Relaxed crystal structures

MnNi3Al4 (R-3m), relaxed in r2SCAN:
{"group": "R-3m", "cell": {"a": 4.022, "c": 24.29}, "sites": [["Mn", "3a", 0, 0, 0], ["Ni", "3b", 0, 0, 0.5], ["Ni", "6c", 0, 0, 0.302], ["Al", "6c", 0, 0, 0.4016], ["Al", "6c", 0, 0, 0.2004]]}

Y2MnAl3 (R-3m), relaxed in r2SCAN:
{"group": "R-3m", "cell": {"a": 5.599, "c": 13.336}, "sites": [["Mn", "3a", 0, 0, 0], ["Al", "9d", 0.5, 0, 0.5], ["Y", "6c", 0, 0, 0.3745]]}

Ca2MnAl3 (R-3m), relaxed in r2SCAN:
{"group": "R-3m", "cell": {"a": 5.715, "c": 13.337}, "sites": [["Mn", "3a", 0, 0, 0], ["Al", "9d", 0.5, 0, 0.5], ["Ca", "6c", 0, 0, 0.3751]]}

YMnAl4 (F-43m), relaxed in r2SCAN:
{"group": "F-43m", "cell": {"a": 7.614}, "sites": [["Y", "4a", 0, 0, 0], ["Mn", "4c", 0.25, 0.25, 0.25], ["Al", "16e", 0.625, 0.625, 0.625]]}

Ca2MnAl3 (C2), relaxed in r2SCAN:
{"group": "C2", "cell": {"a": 9.791, "b": 5.637, "c": 13.877, "beta": 90.09}, "sites": [["Ca", "4c", 0.0003, 0, 0.873], ["Ca", "4c", 0.1666, 0.4934, 0.2108], ["Ca", "4c", 0.1669, 0.494, 0.4582], ["Mn", "2a", 0, 0.5176, 0], ["Mn", "4c", 0.2441, 0.734, 0.0022], ["Al", "2b", 0, 0.9936, 0.5], ["Al", "4c", 0.0835, 0.7428, 0.6662], ["Al", "4c", 0.0838, 0.2454, 0.6659], ["Al", "4c", 0.1674, 0.4939, 0.8374], ["Al", "4c", 0.167, 0.994, 0.334]]}

Ca4Lu2Mn3Al9 (C2), relaxed in r2SCAN:
{"group": "C2", "cell": {"a": 9.662, "b": 5.568, "c": 13.686, "beta": 90.09}, "sites": [["Ca", "4c", 0.0001, 0, 0.871], ["Ca", "4c", 0.1667, 0.4937, 0.2132], ["Lu", "4c", 0.1666, 0.4938, 0.4583], ["Mn", "2a", 0, 0.5159, 0], ["Mn", "4c", 0.2447, 0.7327, 0.0022], ["Al", "2b", 0, 0.9931, 0.5], ["Al", "4c", 0.0849, 0.2478, 0.6582], ["Al", "4c", 0.0845, 0.7405, 0.6584], ["Al", "4c", 0.1668, 0.4948, 0.8342], ["Al", "4c", 0.1691, 0.9941, 0.3418]]}

MnCu3Al4 (R-3m), relaxed in r2SCAN:
{"group": "R-3m", "cell": {"a": 4.114, "c": 24.836}, "sites": [["Mn", "3a", 0, 0, 0], ["Cu", "3b", 0, 0, 0.5], ["Cu", "6c", 0, 0, 0.3012], ["Al", "6c", 0, 0, 0.4023], ["Al", "6c", 0, 0, 0.2004]]}

MnNiCu2Al4 (R-3m), relaxed in r2SCAN:
{"group": "R-3m", "cell": {"a": 4.091, "c": 24.63}, "sites": [["Mn", "3a", 0, 0, 0], ["Ni", "3b", 0, 0, 0.5], ["Cu", "6c", 0, 0, 0.3026], ["Al", "6c", 0, 0, 0.4046], ["Al", "6c", 0, 0, 0.1977]]}

Ca4Y2Mn3Al9 (P-3m1), relaxed in r2SCAN:
{"group": "P-3m1", "cell": {"a": 5.67, "c": 13.317}, "sites": [["Al", "3e", 0.5, 0, 0], ["Al", "6i", 0.1655, 0.8345, 0.332], ["Mn", "1b", 0, 0, 0.5], ["Mn", "2d", "1/3", "2/3", 0.1698], ["Ca", "2c", 0, 0, 0.1237], ["Y", "2d", "1/3", "2/3", 0.7929], ["Ca", "2d", "1/3", "2/3", 0.5416]]}

Ca4Y2Mn3Al9 (C2/m), relaxed in r2SCAN:
{"group": "C2/m", "cell": {"a": 9.721, "b": 5.675, "c": 13.528, "beta": 90.22}, "sites": [["Ca", "4i", -0.0001, 0, 0.8713], ["Ca", "4i", 0.666, 0, 0.2103], ["Y", "4i", 0.6666, 0, 0.4562], ["Mn", "2b", 0, 0.5, 0], ["Mn", "4i", 0.6664, 0, 0.835], ["Al", "4e", 0.25, 0.25, 0], ["Al", "2c", 0, 0, 0.5], ["Al", "8j", 0.0858, 0.2551, 0.6639], ["Al", "4i", 0.169, 0, 0.3358]]}

Ca2MnAl3 (P63/mmc), relaxed in r2SCAN:
{"group": "P6_3/mmc", "cell": {"a": 5.713, "c": 8.927}, "sites": [["Mn", "2a", 0, 0, 0], ["Al", "6h", 0.8357, 0.6714, 0.25], ["Ca", "4f", "1/3", "2/3", 0.06]]}

Ca2MnAl3 (P63/mmc), relaxed in r2SCAN:
{"group": "P6_3/mmc", "cell": {"a": 5.717, "c": 17.771}, "sites": [["Ca", "4e", 0, 0, 0.0956], ["Ca", "4f", "1/3", "2/3", 0.8436], ["Mn", "4f", "1/3", "2/3", 0.1233], ["Al", "6g", 0.5, 0, 0], ["Al", "6h", 0.17, 0.34, 0.25]]}

Ca2MnAl3 (P4332), relaxed in r2SCAN:
{"group": "P4_332", "cell": {"a": 7.967}, "sites": [["Mn", "4b", 0.625, 0.625, 0.625], ["Al", "12d", 0.125, 0.3665, 0.8835], ["Ca", "8c", -0.0028, -0.0028, -0.0028]]}
